Relaxed point defects in BiSbSe3 (Pnma)

Each is one defect in a periodic cell, named by the atoms that it adds and removes. Nearby atoms may have rearranged, and its site needn't be the most stable one. Unless it was free, the lattice is the bulk crystal's, which may come from another functional.

Bi in place of one Sb atom (Bi13Sb11Se36, charge +2), relaxed in HSE06:
60
Lattice="0 0 11.5805 11.8996 0 0 0 12.1929 0" pbc="T T T"
Bi 3.765 1.391 0.066
Sb 7.714 7.114 0.391
Se 1.403 2.996 0.629
Sb 7.682 3.049 0.638
Se 1.527 7.089 0.632
Sb 7.696 11.128 0.554
Se 1.506 11.183 0.569
Se 5.354 7.114 1.47
Se 5.279 3.161 1.628
Se 5.311 11.143 1.577
Bi 0.2 9.142 1.931
Bi 0.078 0.966 1.965
Bi 0.132 5.147 2.009
Se 8.426 4.966 2.22
Se 8.468 9.118 2.194
Se 8.425 1.024 2.273
Se 2.446 1.006 3.502
Se 2.48 5.06 3.547
Se 2.499 9.142 3.537
Bi 6.121 9.077 3.748
Bi 6.085 1.079 3.859
Bi 6.111 5.099 4.023
Se 11.288 7.116 4.227
Se 11.263 3.038 4.263
Se 11.273 11.17 4.272
Se 7.531 11.174 4.988
Se 7.524 7.118 5.145
Sb 1.739 3.04 5.238
Sb 1.756 11.146 5.244
Se 7.418 3.05 5.254
Sb 1.754 7.091 5.25
Sb 10.186 1.059 6.236
Sb 10.157 5.124 6.29
Sb 10.184 9.17 6.293
Se 4.439 0.879 6.411
Se 4.46 9.057 6.387
Se 4.435 5.012 6.489
Se 0.641 1.016 7.24
Se 0.655 5.085 7.216
Se 0.677 9.146 7.219
Bi 6.034 11.055 7.337
Bi 5.681 2.93 7.825
Bi 5.805 7.051 7.773
Se 9.41 11.178 7.934
Se 9.422 3.075 7.955
Se 9.466 7.131 7.993
Se 3.352 3.132 9.429
Se 3.484 7.202 9.351
Bi 11.699 3.069 9.563
Bi 11.773 7.137 9.641
Bi 11.656 11.229 9.629
Se 4.085 11.481 9.593
Se 6.041 0.587 10.025
Se 6.544 5.078 10.087
Se 6.69 9.087 10.188
Se 10.307 1.069 10.901
Se 10.408 5.126 10.924
Se 10.382 9.168 10.923
Sb 4.131 5.22 10.995
Sb 4.35 9.158 11.269

Bi in place of one Sb atom (Bi13Sb11Se36), relaxed in HSE06:
60
Lattice="0 0 11.5805 11.8996 0 0 0 12.1929 0" pbc="T T T"
Sb 7.688 3.056 0.491
Sb 7.701 7.13 0.518
Sb 7.691 11.204 0.486
Se 1.495 3.002 0.646
Se 1.495 11.154 0.646
Se 1.497 7.08 0.656
Se 5.321 3.063 1.508
Se 5.33 7.117 1.507
Se 5.325 11.163 1.508
Bi 0.125 0.992 1.955
Bi 0.138 5.058 1.962
Bi 0.139 9.12 1.964
Se 8.439 1.019 2.206
Se 8.451 5.076 2.21
Se 8.456 9.153 2.21
Se 2.451 1.004 3.568
Se 2.463 5.065 3.565
Se 2.462 9.137 3.567
Bi 6.132 1.036 3.858
Bi 6.142 5.108 3.855
Bi 6.147 9.161 3.856
Se 11.251 3.047 4.314
Se 11.256 7.109 4.299
Se 11.252 11.174 4.317
Se 7.464 3.075 5.164
Se 7.487 7.141 5.159
Se 7.468 11.211 5.164
Sb 1.737 3.029 5.269
Sb 1.742 7.091 5.261
Sb 1.739 11.155 5.271
Sb 10.157 1.036 6.308
Sb 10.159 5.098 6.311
Sb 10.159 9.169 6.309
Se 4.42 0.978 6.433
Se 4.441 5.054 6.41
Se 4.44 9.095 6.408
Se 0.645 1.018 7.259
Se 0.647 5.083 7.255
Se 0.647 9.144 7.254
Bi 5.751 3.02 7.745
Bi 5.781 7.083 7.721
Bi 5.747 11.144 7.747
Se 9.438 3.062 8.007
Se 9.446 7.123 8.008
Se 9.438 11.185 8.006
Se 3.414 3.115 9.337
Se 3.453 7.102 9.349
Se 3.412 11.089 9.336
Bi 11.76 3.074 9.62
Bi 11.761 7.138 9.633
Bi 11.76 11.199 9.619
Se 6.615 1.005 10.07
Se 6.573 5.072 10.084
Se 6.575 9.134 10.087
Se 10.397 1.05 10.924
Se 10.401 5.115 10.93
Se 10.401 9.181 10.929
Bi 4.15 0.993 11.146
Sb 4.194 5.074 11.058
Sb 4.194 9.099 11.059
